Relaxed structures from a DFT study of the (1 1 -2 12)[1-100] symmetric tilt grain boundary in hcp Ru

They can include metastable forms and reference structures, such as a clean host or a free molecule. Learned potentials proposed many of the starting structures, and made any amorphous part.

One form of the boundary (Ru160), relaxed in r2SCAN:
160
Lattice="4.6836 0 0 0 16.7751 0 0 0 28.0379" pbc="T T T"
Ru 2.334 4.194 0.266
Ru 0.783 12.581 0.266
Ru 4.676 5.509 0.593
Ru 3.115 13.877 0.63
Ru 2.337 6.817 0.924
Ru 0.778 15.186 1.003
Ru 0 8.13 1.249
Ru 3.12 16.493 1.365
Ru 2.338 9.41 1.613
Ru 0.781 1.035 1.672
Ru 3.115 2.335 2.011
Ru 0.015 10.731 1.966
Ru 0.775 3.653 2.327
Ru 2.329 12.033 2.344
Ru 3.121 4.95 2.651
Ru 4.675 13.334 2.681
Ru 0.764 6.284 2.985
Ru 2.339 14.643 3.061
Ru 3.129 7.577 3.331
Ru 0.009 15.975 3.4
Ru 0.79 8.89 3.673
Ru 2.328 0.503 3.759
Ru 4.67 1.816 4.048
Ru 3.161 10.149 3.965
Ru 2.343 3.112 4.401
Ru 0.731 11.513 4.376
Ru 0.006 4.457 4.695
Ru 3.143 12.835 4.766
Ru 2.299 5.717 4.982
Ru 0.67 14.092 5.092
Ru 0.052 7.085 5.368
Ru 3.14 15.407 5.442
Ru 0.746 0.006 5.822
Ru 2.318 8.372 5.754
Ru 3.147 1.225 6.169
Ru 0.053 9.588 6.157
Ru 2.388 10.809 6.233
Ru 0.698 2.667 6.393
Ru 3.186 4.043 6.739
Ru 0.77 5.236 7.183
Ru 3.11 6.478 7.222
Ru 1.573 14.865 7.33
Ru 3.914 13.623 7.369
Ru 1.497 12.43 7.812
Ru 3.985 11.055 8.158
Ru 2.295 2.422 8.318
Ru 4.631 1.201 8.394
Ru 1.537 9.612 8.382
Ru 3.937 8.393 8.729
Ru 2.365 16.759 8.797
Ru 1.543 7.019 9.109
Ru 4.632 15.472 9.183
Ru 4.013 5.704 9.459
Ru 2.385 14.105 9.569
Ru 1.541 4.447 9.785
Ru 4.678 12.845 9.856
Ru 2.34 11.499 10.15
Ru 3.953 3.126 10.175
Ru 0.014 10.204 10.504
Ru 1.522 1.762 10.586
Ru 2.356 8.89 10.792
Ru 3.893 0.502 10.878
Ru 4.674 7.588 11.152
Ru 1.554 15.965 11.22
Ru 2.344 6.255 11.49
Ru 3.919 14.672 11.567
Ru 0.009 4.946 11.87
Ru 1.563 13.338 11.9
Ru 2.355 3.645 12.207
Ru 3.909 12.04 12.224
Ru 1.568 10.723 12.541
Ru 4.669 2.343 12.585
Ru 2.346 1.022 12.938
Ru 3.902 9.422 12.879
Ru 1.563 8.106 13.186
Ru 0 16.518 13.302
Ru 3.906 6.799 13.548
Ru 2.347 15.205 13.627
Ru 1.568 5.489 13.921
Ru 0.008 13.896 13.958
Ru 3.901 4.194 14.285
Ru 2.35 12.581 14.285
Ru 1.568 2.898 14.649
Ru 0.008 11.266 14.612
Ru 2.347 9.958 14.943
Ru 3.906 1.589 15.022
Ru 0 8.645 15.268
Ru 1.563 0.282 15.384
Ru 2.346 7.365 15.632
Ru 3.902 15.74 15.691
Ru 4.669 6.044 15.985
Ru 1.568 14.44 16.029
Ru 3.909 13.122 16.346
Ru 2.355 4.742 16.363
Ru 0.009 3.441 16.7
Ru 1.563 11.825 16.67
Ru 3.919 10.491 17.004
Ru 2.344 2.132 17.08
Ru 1.554 9.198 17.35
Ru 4.674 0.8 17.419
Ru 3.893 7.885 17.692
Ru 2.356 16.272 17.778
Ru 1.522 6.626 17.984
Ru 0.014 14.959 18.066
Ru 3.953 5.262 18.395
Ru 2.34 13.663 18.42
Ru 4.678 12.318 18.714
Ru 1.541 3.94 18.785
Ru 2.385 11.058 19.001
Ru 4.013 2.683 19.111
Ru 4.632 9.69 19.387
Ru 1.543 1.368 19.461
Ru 2.365 8.404 19.773
Ru 3.937 16.769 19.841
Ru 4.631 7.187 20.176
Ru 1.537 15.55 20.188
Ru 2.295 5.966 20.252
Ru 3.985 14.108 20.412
Ru 1.497 12.732 20.758
Ru 1.573 10.297 21.24
Ru 3.914 11.539 21.201
Ru 3.11 1.91 21.349
Ru 0.77 3.152 21.388
Ru 3.186 4.345 21.831
Ru 0.698 5.72 22.177
Ru 2.388 14.353 22.337
Ru 3.147 7.163 22.401
Ru 0.053 15.574 22.413
Ru 0.746 8.382 22.748
Ru 2.318 0.016 22.816
Ru 3.14 9.756 23.128
Ru 0.052 1.303 23.202
Ru 0.67 11.071 23.478
Ru 2.299 2.67 23.588
Ru 3.143 12.328 23.804
Ru 0.006 3.931 23.875
Ru 2.343 5.276 24.169
Ru 0.731 13.649 24.194
Ru 4.67 6.571 24.523
Ru 3.161 15.013 24.605
Ru 2.328 7.885 24.811
Ru 0.79 16.273 24.897
Ru 3.129 0.81 25.239
Ru 0.009 9.188 25.17
Ru 2.339 10.52 25.509
Ru 0.764 2.103 25.585
Ru 3.121 3.437 25.919
Ru 4.675 11.829 25.889
Ru 0.775 4.735 26.243
Ru 2.329 13.13 26.226
Ru 3.115 6.052 26.56
Ru 0.015 14.432 26.604
Ru 0.781 7.353 26.898
Ru 2.338 15.753 26.957
Ru 3.12 8.67 27.205
Ru 0 0.257 27.321
Ru 2.337 1.571 27.646
Ru 0.778 9.977 27.567
Ru 3.115 11.286 27.94
Ru 4.676 2.879 27.977

One form of the boundary (Ru160), relaxed in r2SCAN:
160
Lattice="4.6836 0 0 0 16.7751 0 0 0 28.118" pbc="T T T"
Ru 4.296 0.934 0.16
Ru 2.729 9.322 0.16
Ru 1.948 2.235 0.545
Ru 0.394 10.622 0.545
Ru 4.291 3.544 0.863
Ru 2.735 11.932 0.863
Ru 1.949 4.843 1.22
Ru 0.393 13.231 1.22
Ru 4.29 6.153 1.538
Ru 2.736 14.54 1.538
Ru 1.954 7.453 1.923
Ru 0.388 15.841 1.923
Ru 2.73 0.379 2.24
Ru 4.296 8.767 2.24
Ru 0.374 1.682 2.598
Ru 1.968 10.069 2.598
Ru 2.726 3.011 2.925
Ru 4.3 11.398 2.925
Ru 0.392 4.31 3.305
Ru 1.95 12.697 3.305
Ru 2.748 5.594 3.615
Ru 4.277 13.981 3.615
Ru 0.382 6.905 3.959
Ru 1.96 15.292 3.959
Ru 2.744 8.228 4.314
Ru 4.282 16.616 4.314
Ru 1.923 1.155 4.601
Ru 0.419 9.542 4.601
Ru 4.309 2.493 4.968
Ru 2.717 10.88 4.968
Ru 1.925 3.8 5.373
Ru 0.417 12.187 5.373
Ru 4.279 5.033 5.744
Ru 2.747 13.421 5.744
Ru 1.911 6.297 5.952
Ru 0.43 14.685 5.952
Ru 4.414 7.741 6.31
Ru 2.611 16.128 6.31
Ru 0.438 0.811 6.734
Ru 1.904 9.198 6.734
Ru 2.714 1.968 6.896
Ru 4.311 10.356 6.896
Ru 0.432 3.141 8.071
Ru 2.737 4.591 8.071
Ru 0.378 5.881 8.071
Ru 2.704 7.261 8.071
Ru 1.909 11.529 8.071
Ru 4.288 12.978 8.071
Ru 1.963 14.268 8.071
Ru 4.322 15.648 8.071
Ru 2.714 1.968 9.246
Ru 4.311 10.356 9.246
Ru 0.438 0.811 9.408
Ru 1.904 9.198 9.408
Ru 4.414 7.741 9.832
Ru 2.611 16.128 9.832
Ru 1.911 6.297 10.19
Ru 0.43 14.685 10.19
Ru 4.279 5.033 10.398
Ru 2.747 13.421 10.398
Ru 1.925 3.8 10.769
Ru 0.417 12.187 10.769
Ru 4.309 2.493 11.174
Ru 2.717 10.88 11.174
Ru 1.923 1.155 11.541
Ru 0.419 9.542 11.541
Ru 2.744 8.228 11.828
Ru 4.282 16.616 11.828
Ru 0.382 6.905 12.184
Ru 1.96 15.292 12.184
Ru 2.748 5.594 12.527
Ru 4.277 13.981 12.527
Ru 0.392 4.31 12.837
Ru 1.95 12.697 12.837
Ru 2.726 3.011 13.218
Ru 4.3 11.398 13.218
Ru 0.374 1.682 13.545
Ru 1.968 10.069 13.545
Ru 2.73 0.379 13.902
Ru 4.296 8.767 13.902
Ru 1.954 7.453 14.219
Ru 0.388 15.841 14.219
Ru 4.29 6.153 14.604
Ru 2.736 14.54 14.604
Ru 1.949 4.843 14.922
Ru 0.393 13.231 14.922
Ru 4.291 3.544 15.279
Ru 2.735 11.932 15.279
Ru 1.948 2.235 15.597
Ru 0.394 10.622 15.597
Ru 4.296 0.934 15.982
Ru 2.729 9.322 15.982
Ru 0.388 8.008 16.299
Ru 1.954 16.396 16.299
Ru 2.715 6.706 16.657
Ru 4.31 15.093 16.657
Ru 0.384 5.377 16.984
Ru 1.958 13.765 16.984
Ru 2.734 4.078 17.364
Ru 4.291 12.465 17.364
Ru 0.406 2.794 17.674
Ru 1.935 11.182 17.674
Ru 2.723 1.483 18.018
Ru 4.302 9.87 18.018
Ru 0.402 0.159 18.373
Ru 1.94 8.547 18.373
Ru 4.265 7.233 18.66
Ru 2.761 15.621 18.66
Ru 1.967 5.895 19.027
Ru 0.375 14.282 19.027
Ru 4.267 4.588 19.432
Ru 2.759 12.976 19.432
Ru 1.937 3.354 19.803
Ru 0.405 11.742 19.803
Ru 4.253 2.09 20.011
Ru 2.772 10.478 20.011
Ru 2.072 0.647 20.369
Ru 0.269 9.034 20.369
Ru 2.78 7.577 20.793
Ru 4.246 15.964 20.793
Ru 0.373 6.419 20.955
Ru 1.969 14.807 20.955
Ru 0.362 1.127 22.13
Ru 2.72 2.507 22.13
Ru 0.395 3.797 22.13
Ru 2.774 5.247 22.13
Ru 1.98 9.515 22.13
Ru 4.305 10.894 22.13
Ru 1.946 12.184 22.13
Ru 4.251 13.634 22.13
Ru 0.373 6.419 23.305
Ru 1.969 14.807 23.305
Ru 2.78 7.577 23.467
Ru 4.246 15.964 23.467
Ru 2.072 0.647 23.891
Ru 0.269 9.034 23.891
Ru 4.253 2.09 24.249
Ru 2.772 10.478 24.249
Ru 1.937 3.354 24.457
Ru 0.405 11.742 24.457
Ru 4.267 4.588 24.828
Ru 2.759 12.976 24.828
Ru 1.967 5.895 25.233
Ru 0.375 14.282 25.233
Ru 4.265 7.233 25.6
Ru 2.761 15.621 25.6
Ru 0.402 0.159 25.887
Ru 1.94 8.547 25.887
Ru 2.723 1.483 26.243
Ru 4.302 9.87 26.243
Ru 0.406 2.794 26.586
Ru 1.935 11.182 26.586
Ru 2.734 4.078 26.896
Ru 4.291 12.465 26.896
Ru 0.384 5.377 27.277
Ru 1.958 13.765 27.277
Ru 2.715 6.706 27.604
Ru 4.31 15.093 27.604
Ru 0.388 8.008 27.961
Ru 1.954 16.396 27.961

One form of the boundary (Ru156), relaxed in r2SCAN:
156
Lattice="4.6836 0 0 0 16.7751 0 0 0 27.4137" pbc="T T T"
Ru 1.903 4.792 0.137
Ru 3.438 13.175 0.053
Ru 1.1 14.484 0.343
Ru 4.243 6.095 0.462
Ru 3.455 15.809 0.709
Ru 1.897 7.407 0.797
Ru 1.116 0.345 1.043
Ru 4.24 8.711 1.111
Ru 3.49 1.656 1.449
Ru 1.877 10.038 1.443
Ru 1.115 2.947 1.837
Ru 4.228 11.356 1.803
Ru 1.879 12.654 2.134
Ru 3.456 4.229 2.2
Ru 4.23 13.937 2.407
Ru 1.13 5.55 2.539
Ru 1.79 15.286 2.679
Ru 3.48 6.882 2.836
Ru 4.297 16.636 3.101
Ru 1.116 8.207 3.195
Ru 1.95 1.016 3.396
Ru 3.414 9.488 3.432
Ru 1.19 10.843 3.83
Ru 4.206 2.383 3.91
Ru 1.927 3.735 4.322
Ru 3.37 12.206 4.282
Ru 1.061 13.484 4.461
Ru 4.148 5.009 4.575
Ru 3.316 14.882 4.579
Ru 1.946 6.353 4.876
Ru 4.237 7.665 5.263
Ru 1.976 8.925 5.628
Ru 3.627 0.38 5.692
Ru 1.219 1.477 5.656
Ru 4.33 10.211 5.659
Ru 1.201 15.574 6.145
Ru 3.676 14.074 6.731
Ru 2.809 4.608 6.834
Ru 0.454 5.833 6.798
Ru 1.299 12.918 6.967
Ru 0.424 3.344 7.184
Ru 3.529 11.66 7.373
Ru 2.819 2.039 7.567
Ru 1.287 10.328 7.687
Ru 3.518 8.945 7.832
Ru 0.422 0.629 7.908
Ru 1.26 7.795 8.23
Ru 2.796 16.123 8.209
Ru 3.522 6.46 8.647
Ru 0.493 14.812 8.59
Ru 1.273 5.082 9.017
Ru 2.766 13.522 9.06
Ru 3.578 3.821 9.274
Ru 0.444 12.203 9.364
Ru 1.224 2.502 9.611
Ru 2.799 10.883 9.721
Ru 3.561 1.189 9.928
Ru 0.443 9.568 9.997
Ru 2.787 8.277 10.327
Ru 1.236 16.657 10.291
Ru 0.45 6.97 10.666
Ru 3.578 15.367 10.67
Ru 2.808 5.661 11.024
Ru 1.211 14.049 11.048
Ru 0.446 4.333 11.338
Ru 3.566 12.728 11.397
Ru 2.792 3.048 11.685
Ru 1.224 11.423 11.745
Ru 0.448 1.733 12.011
Ru 3.572 10.113 12.072
Ru 2.793 0.432 12.357
Ru 1.235 8.814 12.397
Ru 0.447 15.895 12.721
Ru 3.572 7.523 12.76
Ru 1.237 6.203 13.087
Ru 2.782 14.579 13.094
Ru 3.583 4.894 13.419
Ru 0.437 13.274 13.464
Ru 1.245 3.6 13.76
Ru 2.781 11.983 13.844
Ru 3.583 2.291 14.05
Ru 0.441 10.68 14.168
Ru 1.228 0.966 14.416
Ru 2.786 9.368 14.504
Ru 0.444 8.064 14.818
Ru 3.568 16.43 14.75
Ru 2.807 6.737 15.15
Ru 1.194 15.12 15.156
Ru 0.455 5.42 15.51
Ru 3.568 13.828 15.544
Ru 2.805 4.121 15.841
Ru 1.227 12.546 15.907
Ru 0.454 2.838 16.114
Ru 3.554 11.226 16.246
Ru 2.893 1.489 16.385
Ru 1.204 9.893 16.543
Ru 0.386 0.139 16.808
Ru 3.567 8.568 16.902
Ru 1.269 7.287 17.139
Ru 2.734 15.759 17.103
Ru 3.493 5.932 17.537
Ru 0.478 14.392 17.617
Ru 1.313 4.569 17.989
Ru 2.756 13.04 18.029
Ru 3.623 3.291 18.168
Ru 1.367 1.893 18.286
Ru 0.536 11.766 18.281
Ru 2.738 10.422 18.583
Ru 0.446 9.11 18.969
Ru 2.708 7.85 19.334
Ru 0.353 6.564 19.366
Ru 3.464 15.298 19.363
Ru 1.057 16.395 19.399
Ru 3.483 1.201 19.852
Ru 1.008 2.701 20.438
Ru 4.23 10.942 20.505
Ru 1.875 12.167 20.54
Ru 3.385 3.857 20.674
Ru 4.26 13.431 20.891
Ru 1.154 5.115 21.08
Ru 1.864 14.737 21.274
Ru 3.397 6.447 21.394
Ru 1.166 7.83 21.539
Ru 4.262 16.146 21.615
Ru 1.888 0.652 21.916
Ru 3.424 8.98 21.937
Ru 4.191 1.963 22.297
Ru 1.162 10.315 22.354
Ru 3.411 11.693 22.724
Ru 1.918 3.254 22.766
Ru 1.105 12.954 22.981
Ru 4.24 4.572 23.07
Ru 3.459 14.273 23.318
Ru 1.885 5.892 23.427
Ru 1.123 15.586 23.635
Ru 4.24 7.207 23.704
Ru 3.447 0.118 23.998
Ru 1.897 8.499 24.034
Ru 1.105 1.408 24.377
Ru 4.234 9.805 24.373
Ru 1.876 11.114 24.731
Ru 3.472 2.726 24.755
Ru 4.238 12.442 25.045
Ru 1.118 4.047 25.104
Ru 1.891 13.727 25.392
Ru 3.46 5.352 25.452
Ru 4.236 15.042 25.718
Ru 1.112 6.663 25.778
Ru 3.449 7.961 26.104
Ru 1.891 16.343 26.064
Ru 4.236 0.88 26.428
Ru 1.112 9.252 26.467
Ru 1.902 2.196 26.801
Ru 3.447 10.573 26.794
Ru 1.1 11.881 27.126
Ru 4.247 3.502 27.171

The cleaved cell (Ru160, net moment 2.2 μB), relaxed in r2SCAN with forces of up to 0.11 eV/Å left:
160
Lattice="4.6836 0 0 0 16.7751 0 0 0 41.0379" pbc="T T F"
Ru 1.568 14.776 6.472
Ru 3.942 13.607 6.773
Ru 1.568 12.28 7.09
Ru 3.916 11.001 7.407
Ru 2.364 2.457 7.473
Ru 1.569 9.673 7.742
Ru 4.669 1.29 7.774
Ru 3.921 8.374 8.078
Ru 2.356 16.746 8.051
Ru 4.679 15.481 8.349
Ru 1.574 7.044 8.412
Ru 2.368 14.104 8.742
Ru 3.934 5.753 8.75
Ru 1.584 4.431 9.045
Ru 0.014 12.804 9.059
Ru 3.934 3.158 9.35
Ru 2.359 11.493 9.401
Ru 0.012 10.194 9.724
Ru 1.558 1.795 9.754
Ru 3.918 0.5 10.077
Ru 2.353 8.875 10.055
Ru 0.014 7.571 10.384
Ru 1.572 15.971 10.441
Ru 2.356 6.258 10.738
Ru 3.93 14.675 10.769
Ru 0.015 4.958 11.077
Ru 1.576 13.351 11.118
Ru 2.359 3.655 11.437
Ru 3.918 12.043 11.45
Ru 0.006 2.355 11.802
Ru 1.575 10.729 11.786
Ru 2.357 1.033 12.14
Ru 3.915 9.416 12.119
Ru 1.575 8.101 12.448
Ru 0.013 16.515 12.5
Ru 3.916 6.803 12.803
Ru 2.359 15.206 12.837
Ru 1.577 5.494 13.162
Ru 0.013 13.9 13.179
Ru 3.915 4.19 13.499
Ru 2.356 12.587 13.511
Ru 0.014 11.277 13.847
Ru 1.579 2.896 13.87
Ru 3.92 1.594 14.231
Ru 2.353 9.969 14.19
Ru 0.005 8.653 14.512
Ru 1.578 0.285 14.595
Ru 2.353 7.368 14.876
Ru 3.915 15.748 14.908
Ru 4.676 6.047 15.222
Ru 1.577 14.449 15.246
Ru 2.364 4.744 15.593
Ru 3.917 13.132 15.569
Ru 0.018 3.45 15.926
Ru 1.572 11.833 15.901
Ru 3.927 10.498 16.237
Ru 2.355 2.135 16.292
Ru 0.002 0.803 16.626
Ru 1.561 9.204 16.585
Ru 3.901 7.891 16.932
Ru 2.369 16.276 16.992
Ru 1.528 6.624 17.22
Ru 0.022 14.964 17.285
Ru 3.953 5.264 17.627
Ru 2.347 13.669 17.638
Ru 4.683 12.329 17.934
Ru 1.55 3.945 18.005
Ru 2.391 11.066 18.231
Ru 4.023 2.676 18.323
Ru 4.635 9.699 18.62
Ru 1.553 1.374 18.671
Ru 2.367 8.411 19.002
Ru 3.951 0.01 19.056
Ru 4.631 7.196 19.406
Ru 1.544 15.561 19.405
Ru 2.292 5.974 19.489
Ru 3.993 14.118 19.63
Ru 1.499 12.736 19.986
Ru 3.919 11.551 20.437
Ru 1.583 10.304 20.473
Ru 3.1 1.916 20.565
Ru 0.764 3.163 20.601
Ru 3.184 4.348 21.052
Ru 0.69 5.73 21.408
Ru 2.391 14.361 21.549
Ru 3.139 7.173 21.633
Ru 0.052 15.583 21.632
Ru 2.316 0.024 22.036
Ru 0.732 8.397 21.981
Ru 0.048 1.311 22.418
Ru 3.13 9.761 22.366
Ru 0.66 11.064 22.715
Ru 2.292 2.678 22.807
Ru 3.133 12.333 23.033
Ru 0 3.941 23.104
Ru 2.336 5.282 23.4
Ru 0.73 13.651 23.411
Ru 4.661 6.577 23.753
Ru 3.155 15.011 23.818
Ru 2.315 7.888 24.046
Ru 0.782 16.278 24.106
Ru 4.681 9.191 24.412
Ru 3.122 0.816 24.453
Ru 2.328 10.522 24.746
Ru 0.756 2.111 24.801
Ru 3.111 3.446 25.137
Ru 4.665 11.837 25.112
Ru 2.319 13.131 25.445
Ru 0.766 4.744 25.469
Ru 3.106 6.062 25.792
Ru 0.007 14.435 25.816
Ru 0.768 7.36 26.13
Ru 2.331 15.755 26.161
Ru 3.105 8.673 26.443
Ru 4.678 0.266 26.526
Ru 2.33 1.581 26.848
Ru 0.763 9.981 26.807
Ru 4.67 2.889 27.191
Ru 3.104 11.283 27.168
Ru 2.327 4.199 27.527
Ru 0.768 12.578 27.538
Ru 4.67 5.513 27.859
Ru 3.106 13.881 27.876
Ru 2.324 6.818 28.201
Ru 0.767 15.19 28.235
Ru 4.67 8.127 28.538
Ru 3.108 16.489 28.59
Ru 0.768 1.029 28.919
Ru 2.326 9.421 28.897
Ru 4.677 10.742 29.236
Ru 3.108 2.341 29.252
Ru 0.765 3.655 29.588
Ru 2.324 12.043 29.6
Ru 3.107 4.963 29.92
Ru 4.668 13.345 29.961
Ru 0.753 6.287 30.268
Ru 2.327 14.646 30.3
Ru 3.111 7.584 30.597
Ru 4.669 15.959 30.654
Ru 2.33 0.488 30.983
Ru 0.765 8.888 30.961
Ru 4.671 1.807 31.314
Ru 3.125 10.183 31.284
Ru 2.324 3.105 31.637
Ru 0.75 11.546 31.688
Ru 4.669 4.416 31.978
Ru 3.099 12.818 31.992
Ru 2.315 5.717 32.296
Ru 0.749 14.14 32.288
Ru 3.109 15.431 32.626
Ru 0.004 7.093 32.689
Ru 2.327 8.359 32.987
Ru 0.762 16.761 32.96
Ru 3.114 1.285 33.296
Ru 0.014 9.678 33.264
Ru 0.767 2.614 33.631
Ru 2.319 10.844 33.565
Ru 3.115 3.892 33.948
Ru 0.741 5.22 34.264
Ru 3.115 6.388 34.566

The cleaved cell (Ru160), relaxed in r2SCAN with forces of up to 0.10 eV/Å left:
160
Lattice="4.6836 0 0 0 16.7751 0 0 0 41.0379" pbc="T T F"
Ru 1.576 14.792 6.802
Ru 2.376 5.085 7.138
Ru 3.955 13.613 7.1
Ru 0.003 3.91 7.438
Ru 1.58 12.289 7.42
Ru 3.931 11.019 7.736
Ru 2.373 2.567 7.77
Ru 0.014 1.324 8.085
Ru 1.582 9.669 8.077
Ru 3.948 8.381 8.403
Ru 2.364 16.76 8.374
Ru 1.589 7.066 8.681
Ru 0.004 15.486 8.678
Ru 3.949 5.782 9.015
Ru 2.384 14.114 9.07
Ru 1.569 4.411 9.407
Ru 0.027 12.815 9.388
Ru 3.925 3.121 9.73
Ru 2.369 11.502 9.725
Ru 1.58 1.803 10.092
Ru 0.028 10.208 10.051
Ru 3.928 0.511 10.409
Ru 2.368 8.888 10.393
Ru 0.029 7.579 10.719
Ru 1.584 15.986 10.76
Ru 2.366 6.285 11.087
Ru 3.943 14.685 11.099
Ru 0.013 4.977 11.437
Ru 1.588 13.36 11.448
Ru 2.363 3.651 11.784
Ru 3.931 12.051 11.782
Ru 1.588 10.739 12.114
Ru 0.019 2.351 12.154
Ru 2.368 1.045 12.487
Ru 3.929 9.429 12.453
Ru 1.586 8.118 12.784
Ru 0.024 16.522 12.833
Ru 3.925 6.819 13.149
Ru 2.37 15.217 13.171
Ru 1.582 5.511 13.506
Ru 0.026 13.913 13.513
Ru 3.923 4.201 13.85
Ru 2.367 12.599 13.841
Ru 1.589 2.909 14.23
Ru 0.027 11.289 14.183
Ru 2.366 9.983 14.523
Ru 3.927 1.603 14.576
Ru 0.018 8.668 14.841
Ru 1.589 0.297 14.935
Ru 2.361 7.384 15.217
Ru 3.925 15.757 15.245
Ru 0.001 6.063 15.563
Ru 1.588 14.461 15.581
Ru 2.371 4.753 15.926
Ru 3.929 13.146 15.903
Ru 1.583 11.845 16.236
Ru 0.029 3.458 16.271
Ru 2.366 2.143 16.641
Ru 3.936 10.514 16.572
Ru 1.572 9.216 16.917
Ru 0.013 0.813 16.968
Ru 3.912 7.905 17.265
Ru 2.378 16.288 17.332
Ru 1.538 6.633 17.552
Ru 0.033 14.975 17.624
Ru 3.964 5.279 17.958
Ru 2.357 13.679 17.975
Ru 0.013 12.34 18.269
Ru 1.56 3.958 18.35
Ru 2.402 11.077 18.565
Ru 4.035 2.69 18.666
Ru 1.561 1.38 19.02
Ru 4.646 9.71 18.953
Ru 2.38 8.424 19.342
Ru 3.959 0.021 19.399
Ru 1.552 15.572 19.743
Ru 2.302 5.986 19.826
Ru 4.645 7.21 19.751
Ru 4.003 14.127 19.969
Ru 1.509 12.745 20.327
Ru 1.593 10.313 20.807
Ru 3.93 11.56 20.768
Ru 3.109 1.938 20.905
Ru 0.774 3.183 20.943
Ru 3.194 4.369 21.395
Ru 0.698 5.754 21.749
Ru 2.397 14.38 21.884
Ru 3.146 7.196 21.967
Ru 0.058 15.607 21.968
Ru 0.738 8.415 22.331
Ru 2.324 0.044 22.37
Ru 3.137 9.776 22.712
Ru 0.057 1.335 22.757
Ru 0.668 11.091 23.045
Ru 2.3 2.702 23.149
Ru 0.01 3.964 23.448
Ru 3.141 12.351 23.364
Ru 2.344 5.302 23.745
Ru 0.737 13.673 23.744
Ru 4.668 6.597 24.091
Ru 3.163 15.037 24.15
Ru 2.325 7.91 24.379
Ru 0.789 16.301 24.441
Ru 0.007 9.215 24.747
Ru 3.13 0.84 24.791
Ru 0.764 2.134 25.142
Ru 2.337 10.544 25.08
Ru 4.673 11.857 25.446
Ru 3.117 3.472 25.484
Ru 0.774 4.771 25.815
Ru 2.329 13.154 25.777
Ru 3.113 6.087 26.126
Ru 0.014 14.457 26.147
Ru 0.78 7.381 26.478
Ru 2.34 15.777 26.494
Ru 3.114 8.692 26.782
Ru 0.002 0.288 26.859
Ru 0.772 10.003 27.133
Ru 2.338 1.605 27.186
Ru 4.68 2.915 27.535
Ru 3.112 11.304 27.5
Ru 2.334 4.22 27.888
Ru 0.775 12.601 27.871
Ru 4.679 5.533 28.21
Ru 3.116 13.905 28.209
Ru 2.333 6.837 28.549
Ru 0.773 15.211 28.567
Ru 4.682 8.145 28.883
Ru 3.118 16.512 28.921
Ru 0.773 1.054 29.248
Ru 2.338 9.442 29.23
Ru 3.114 2.366 29.594
Ru 0.002 10.765 29.571
Ru 0.763 3.692 29.946
Ru 2.332 12.065 29.926
Ru 3.117 5.001 30.272
Ru 4.675 13.366 30.291
Ru 0.776 6.3 30.63
Ru 2.337 14.665 30.631
Ru 3.12 7.595 30.942
Ru 4.677 15.987 30.984
Ru 2.335 0.506 31.302
Ru 0.776 8.912 31.293
Ru 4.68 1.82 31.641
Ru 3.129 10.201 31.618
Ru 2.322 3.121 31.971
Ru 0.755 11.566 32.009
Ru 3.112 12.849 32.322
Ru 0.015 4.495 32.362
Ru 0.754 14.16 32.615
Ru 2.339 5.772 32.664
Ru 0.007 7.111 32.944
Ru 3.121 15.444 32.952
Ru 0.775 0.022 33.293
Ru 2.326 8.364 33.252
Ru 3.119 1.292 33.613
Ru 0.015 9.7 33.584
Ru 0.747 2.615 33.934
Ru 2.322 10.874 33.891
Ru 3.128 3.796 34.236
